Relaxed structures: Fm-3m LiI(100) on Pm-3m SrZrO3(100)

5 cells of LiI(100) on 5 of SrZrO3(100), with [03-1] along [012]; the film is strained by −1.9% and −1.9% in the plane and +1.6% along its normal. The learned potential PET-MAD placed the film on the substrate, for up to three pairs of terminations. DFT then relaxed up to 6 Å on each side of the interface, with the rest of the substrate held and the rest of the film rigid, and the same atoms of each slab alone.

The interface (35 I, 35 Li, 75 O, 25 Sr and 25 Zr atoms), relaxed in r2SCAN+rVV10:
195
Lattice="4.1398 8.2797 0 -8.2797 4.1398 0 0 0 53.76" pbc="T T F"
Zr -2.072 2.065 7.065
O 0.002 2.064 7.078
O -6.204 4.136 7.077
O -2.064 4.136 7.077
Zr -6.212 6.205 7.065
O -4.138 6.204 7.078
Zr -2.072 6.205 7.065
O 0.002 6.204 7.078
Zr 2.068 6.205 7.065
O -6.204 8.276 7.077
O -2.064 8.276 7.077
O 2.075 8.276 7.077
O -4.138 10.344 7.078
Zr -2.072 10.345 7.065
O 0.002 10.344 7.078
Sr -4.148 4.134 8.899
Sr -0.008 4.134 8.899
Sr -4.148 8.274 8.899
Sr -0.008 8.274 8.899
Sr 4.132 8.274 8.899
O -2.065 2.068 9.018
O -6.205 6.208 9.018
O -2.065 6.208 9.018
O 2.075 6.208 9.018
O -2.065 10.348 9.018
O -4.136 2.07 11.105
Zr -2.069 2.069 11.11
O 0.004 2.07 11.105
O -6.196 4.139 11.107
O -2.056 4.139 11.107
Zr -6.209 6.209 11.11
O -4.136 6.21 11.105
Zr -2.069 6.209 11.11
O 0.004 6.21 11.105
Zr 2.071 6.209 11.11
O -6.196 8.279 11.107
O -2.056 8.279 11.107
O 2.084 8.279 11.107
O -4.136 10.35 11.105
Zr -2.069 10.349 11.11
Sr 0 0 13.156
O -2.07 2.07 13.156
Sr -4.14 4.14 13.156
Sr 0 4.14 13.156
O -6.21 6.21 13.156
O -2.07 6.21 13.156
O 2.07 6.21 13.156
Sr -4.14 8.28 13.156
Sr 0 8.28 13.156
O -2.07 10.35 13.156
O -4.14 2.07 15.226
Zr -2.07 2.07 15.226
O 0 2.07 15.226
O -6.21 4.14 15.226
O -2.07 4.14 15.226
O 2.07 4.14 15.226
Zr -6.21 6.21 15.226
O -4.14 6.21 15.226
Zr -2.07 6.21 15.226
O 0 6.21 15.226
Zr 2.07 6.21 15.226
O -2.07 8.28 15.226
O 2.07 8.28 15.226
O -4.14 10.35 15.226
Zr -2.07 10.35 15.226
Sr 0 0 17.296
O -2.07 2.07 17.296
Sr -4.14 4.14 17.296
Sr 0 4.14 17.296
O -6.21 6.21 17.296
O -2.07 6.21 17.296
O 2.07 6.21 17.296
Sr -4.14 8.28 17.296
Sr 0 8.28 17.296
O -2.07 10.35 17.296
O -4.14 2.07 19.366
Zr -2.07 2.07 19.366
O 0 2.07 19.366
O -6.21 4.14 19.366
O -2.07 4.14 19.366
O 2.07 4.14 19.366
Zr -6.21 6.21 19.366
O -4.14 6.21 19.366
Zr -2.07 6.21 19.366
O 0 6.21 19.366
Zr 2.07 6.21 19.366
O -2.07 8.28 19.366
O 2.07 8.28 19.366
O -4.14 10.35 19.366
Zr -2.07 10.35 19.366
Sr -4.145 4.152 21.265
O 2.223 6.482 21.316
Sr -0.137 4.055 21.384
O -2.316 6.053 21.43
Sr -4.127 8.147 21.374
Sr 0.086 8.292 21.358
Sr -4.088 12.313 21.359
O -2.238 2.223 21.481
O -6.045 6.015 21.474
O -1.941 10.59 21.489
O -0.018 5.928 23.03
O -5.976 8.293 23.126
O -2.099 8.307 23.238
O -0.02 2.177 23.292
Zr 2.019 6.2 23.31
O 1.731 8.303 23.318
O -4.156 10.588 23.353
Zr -2.05 6.233 23.549
Zr -2.077 2.049 23.613
Zr -6.256 6.247 23.579
Zr -2.084 10.35 23.595
O -2.156 4.116 23.866
O -4.127 6.205 23.859
O -4.188 2.155 23.97
O -6.233 4.204 23.972
Sr -4.35 8.392 25.23
Sr 0.034 4.394 25.305
O 1.947 6.206 25.31
Sr -4.174 4.228 25.356
O -1.417 6.41 25.423
Sr 0.185 8.206 25.39
Sr -4.27 12.081 25.409
O -1.779 1.541 25.607
O -6.36 6.886 25.564
O -2.577 10.083 25.611
Li -1.759 1.655 27.384
Li -6.258 6.863 27.38
Li -2.486 9.995 27.421
I -6.493 4.393 28.325
I -3.418 7.055 28.264
I -0.812 3.864 28.537
I 2.555 6.346 28.459
I -0.014 9.534 28.546
Li -0.225 6.633 28.874
Li -3.712 4.407 29.085
Li 2.641 6.263 31.278
I -0.425 6.663 31.634
I -6.176 7.494 31.628
I -1.239 0.894 31.66
I -3.696 4.213 31.728
Li -3.345 7.221 31.747
I -2.823 10.012 31.665
Li -0.714 3.697 31.781
Li -6.696 4.635 31.768
Li 0.032 9.547 31.787
Li -1.214 0.89 34.698
I -0.8 3.788 34.698
Li -3.698 4.202 34.698
I -6.596 4.616 34.698
I 2.512 6.272 34.698
Li -0.386 6.686 34.698
I -3.284 7.1 34.698
Li -6.182 7.514 34.698
I 0.028 9.584 34.698
Li -2.87 9.998 34.698
I -1.214 0.89 37.729
Li -0.8 3.788 37.729
I -3.698 4.202 37.729
Li -6.596 4.616 37.729
Li 2.512 6.272 37.729
I -0.386 6.686 37.729
Li -3.284 7.1 37.729
I -6.182 7.514 37.729
Li 0.028 9.584 37.729
I -2.87 9.998 37.729
Li -1.214 0.89 40.76
I -0.8 3.788 40.76
Li -3.698 4.202 40.76
I -6.596 4.616 40.76
I 2.512 6.272 40.76
Li -0.386 6.686 40.76
I -3.284 7.1 40.76
Li -6.182 7.514 40.76
I 0.028 9.584 40.76
Li -2.87 9.998 40.76
I -1.219 0.889 43.71
I -3.703 4.201 43.71
I -0.391 6.685 43.71
I -6.187 7.513 43.71
I -2.875 9.997 43.71
Li -0.801 3.793 43.879
Li -6.597 4.621 43.879
Li 2.511 6.277 43.879
Li -3.285 7.105 43.879
Li 0.027 9.589 43.879
Li -1.207 0.895 46.522
Li -3.691 4.207 46.522
Li -0.379 6.691 46.522
Li -6.175 7.518 46.522
Li -2.863 10.002 46.522
I -0.79 3.789 46.815
I -6.586 4.617 46.815
I 2.522 6.272 46.815
I -3.274 7.1 46.815
I 0.038 9.584 46.815

The strained slab of Fm-3m LiI(100) alone (35 I and 35 Li atoms), relaxed in r2SCAN+rVV10:
70
Lattice="4.1398 8.2797 0 -8.2797 4.1398 0 0 0 32" pbc="T T F"
I -0.787 3.811 6.91
I -6.581 4.638 6.908
I 2.525 6.292 6.902
I -3.271 7.121 6.908
I 0.041 9.606 6.904
Li -1.202 0.9 7.212
Li -3.68 4.219 7.206
Li -0.389 6.714 7.21
Li -6.175 7.529 7.213
Li -2.86 10.021 7.213
Li -0.792 3.818 9.841
Li -6.585 4.646 9.847
Li 2.521 6.299 9.837
Li -3.273 7.122 9.849
Li 0.04 9.612 9.836
I -1.207 0.913 10.014
I -3.69 4.224 10.021
I -0.374 6.71 10.019
I -6.173 7.538 10.019
I -2.859 10.021 10.022
Li -1.207 0.913 12.981
I -0.793 3.811 12.981
Li -3.691 4.225 12.981
I -6.589 4.639 12.981
I 2.519 6.295 12.981
Li -0.379 6.709 12.981
I -3.277 7.122 12.981
Li -6.175 7.537 12.981
I 0.035 9.606 12.981
Li -2.863 10.02 12.981
I -1.207 0.913 16.012
Li -0.793 3.811 16.012
I -3.691 4.225 16.012
Li -6.589 4.639 16.012
Li 2.519 6.295 16.012
I -0.379 6.709 16.012
Li -3.277 7.122 16.012
I -6.175 7.537 16.012
Li 0.035 9.606 16.012
I -2.863 10.02 16.012
Li -1.207 0.913 19.043
I -0.793 3.811 19.043
Li -3.691 4.225 19.043
I -6.589 4.639 19.043
I 2.519 6.295 19.043
Li -0.379 6.709 19.043
I -3.277 7.122 19.043
Li -6.175 7.537 19.043
I 0.035 9.606 19.043
Li -2.863 10.02 19.043
I -1.212 0.911 21.993
I -3.696 4.223 21.993
I -0.384 6.707 21.993
I -6.18 7.535 21.993
I -2.868 10.019 21.993
Li -0.794 3.815 22.162
Li -6.59 4.643 22.162
Li 2.518 6.299 22.162
Li -3.278 7.127 22.162
Li 0.034 9.611 22.162
Li -1.2 0.917 24.805
Li -3.684 4.229 24.805
Li -0.372 6.713 24.805
Li -6.168 7.541 24.805
Li -2.856 10.025 24.805
I -0.783 3.811 25.098
I -6.579 4.639 25.098
I 2.529 6.295 25.098
I -3.267 7.123 25.098
I 0.045 9.607 25.098

The interface (35 I, 35 Li, 75 O, 25 Sr and 25 Zr atoms), relaxed in r2SCAN+rVV10:
195
Lattice="4.1398 8.2797 0 -8.2797 4.1398 0 0 0 53.76" pbc="T T F"
O -2.088 2.053 6.999
O -6.228 6.193 6.999
O -2.088 6.193 6.999
O 2.052 6.193 6.999
O -2.088 10.333 6.999
Sr -8.268 4.151 7.31
Sr -4.128 4.151 7.31
Sr 0.012 4.151 7.31
Sr -4.128 8.29 7.31
Sr 0.012 8.29 7.31
Zr -2.071 2.069 9.025
Zr -6.21 6.209 9.025
Zr -2.071 6.209 9.025
Zr 2.069 6.209 9.025
Zr -2.071 10.349 9.025
O -0.002 2.063 9.082
O -6.213 4.137 9.081
O -2.073 4.137 9.081
O 2.067 4.137 9.081
O -4.142 6.203 9.082
O -0.003 6.203 9.082
O -2.073 8.277 9.081
O 2.067 8.277 9.081
O -4.142 10.342 9.082
O -0.002 10.342 9.082
O -2.07 2.069 11.156
Sr -4.14 4.137 11.217
Sr 0 4.137 11.217
O -6.21 6.209 11.156
O -2.07 6.209 11.156
O 2.069 6.209 11.156
Sr -4.14 8.277 11.217
Sr 0 8.277 11.217
O -2.07 10.348 11.156
Sr -4.14 12.417 11.217
O -4.14 2.07 13.212
Zr -2.07 2.07 13.212
O 0 2.07 13.212
O -6.21 4.14 13.212
O -2.07 4.14 13.212
O 2.07 4.14 13.212
Zr -6.21 6.21 13.212
O -4.14 6.21 13.212
Zr -2.07 6.21 13.212
O 0 6.21 13.212
Zr 2.07 6.21 13.212
O -2.07 8.28 13.212
O 2.07 8.28 13.212
O -4.14 10.35 13.212
Zr -2.07 10.35 13.212
Sr 0 0 15.282
O -2.07 2.07 15.282
Sr -4.14 4.14 15.282
Sr 0 4.14 15.282
O -6.21 6.21 15.282
O -2.07 6.21 15.282
O 2.07 6.21 15.282
Sr -4.14 8.28 15.282
Sr 0 8.28 15.282
O -2.07 10.35 15.282
O -4.14 2.07 17.352
Zr -2.07 2.07 17.352
O 0 2.07 17.352
O -6.21 4.14 17.352
O -2.07 4.14 17.352
O 2.07 4.14 17.352
Zr -6.21 6.21 17.352
O -4.14 6.21 17.352
Zr -2.07 6.21 17.352
O 0 6.21 17.352
Zr 2.07 6.21 17.352
O -2.07 8.28 17.352
O 2.07 8.28 17.352
O -4.14 10.35 17.352
Zr -2.07 10.35 17.352
Sr 0 0 19.422
O -2.07 2.07 19.422
Sr -4.14 4.14 19.422
Sr 0 4.14 19.422
O -6.21 6.21 19.422
O -2.07 6.21 19.422
O 2.07 6.21 19.422
Sr -4.14 8.28 19.422
Sr 0 8.28 19.422
O -2.07 10.35 19.422
O -4.126 6.255 21.244
O -1.812 8.288 21.308
O -4.132 10.135 21.337
O -4.16 2.324 21.427
O 2.108 8.288 21.361
Zr -2.076 2.105 21.461
O 1.977 4.135 21.533
Zr -6.205 6.199 21.477
Zr 2.074 6.227 21.476
Zr -2.077 6.255 21.486
Zr -2.075 10.324 21.472
O 0 2.093 21.593
O -6.391 4.122 21.6
O -1.946 4.193 21.56
O 0.024 6.231 21.749
O -2.308 1.915 23.463
Sr 0.016 4.196 23.539
O -5.723 6.23 23.512
Sr -4.276 8.33 23.462
Sr -4.147 4.119 23.647
O 2.458 6.275 23.556
O -2.437 6.545 23.585
Sr 4.099 8.292 23.556
O -2.26 9.982 23.6
Sr -0.023 8.301 23.666
O 0.019 2.094 24.961
O -2.036 4.155 25.119
O -6.279 4.103 25.184
O -0.006 6.219 25.188
O -6.197 8.288 25.32
O -4.15 2.121 25.398
Zr -2.049 2.076 25.386
Zr -6.232 6.212 25.417
O 2.08 8.307 25.353
Zr -2.112 6.201 25.509
Zr 2.073 6.24 25.515
Zr -2.079 10.346 25.558
O -4.19 6 25.97
O -1.982 8.235 26.024
O -4.147 10.457 26.031
Li -4.346 5.527 27.778
Li -1.698 8.199 27.896
Li -4.175 10.989 27.855
I 0.333 1.677 28.281
I 1.3 7.371 28.545
I -1.835 5.017 28.57
I -1.231 10.921 28.617
I -4.537 8.214 28.81
Li 0.976 4.418 28.997
Li -2.546 1.969 29.065
Li -4.455 8.259 31.65
I -2.436 2.09 31.744
I -1.567 7.899 31.748
I 0.823 4.513 31.778
Li -2.079 5.09 31.807
I -4.935 5.357 31.769
Li 1.278 7.407 31.786
Li -1.317 10.795 31.818
I -4.146 11.197 31.755
Li 0.51 1.578 31.862
I 0.446 1.656 34.781
Li -2.452 2.07 34.781
Li 0.86 4.554 34.781
I -2.038 4.968 34.781
Li -4.936 5.382 34.781
I 1.274 7.452 34.781
Li -1.624 7.866 34.781
I -4.522 8.28 34.781
I -1.21 10.763 34.781
Li -4.108 11.177 34.781
Li 0.446 1.656 37.813
I -2.452 2.07 37.813
I 0.86 4.554 37.813
Li -2.038 4.968 37.813
I -4.936 5.382 37.813
Li 1.274 7.452 37.813
I -1.624 7.866 37.813
Li -4.522 8.28 37.813
Li -1.21 10.763 37.813
I -4.108 11.177 37.813
I 0.446 1.656 40.844
Li -2.452 2.07 40.844
Li 0.86 4.554 40.844
I -2.038 4.968 40.844
Li -4.936 5.382 40.844
I 1.274 7.452 40.844
Li -1.624 7.866 40.844
I -4.522 8.28 40.844
I -1.21 10.763 40.844
Li -4.108 11.177 40.844
I -2.457 2.068 43.794
I 0.855 4.552 43.794
I -4.941 5.38 43.794
I -1.629 7.864 43.794
I -4.113 11.176 43.794
Li 0.445 1.66 43.962
Li -2.039 4.972 43.962
Li 1.273 7.456 43.962
Li -4.523 8.284 43.962
Li -1.211 10.768 43.962
Li -2.445 2.074 46.606
Li 0.867 4.558 46.606
Li -4.929 5.386 46.606
Li -1.617 7.87 46.606
Li -4.101 11.182 46.606
I 0.456 1.656 46.898
I -2.028 4.968 46.898
I 1.284 7.452 46.898
I -4.512 8.28 46.898
I -1.2 10.764 46.898
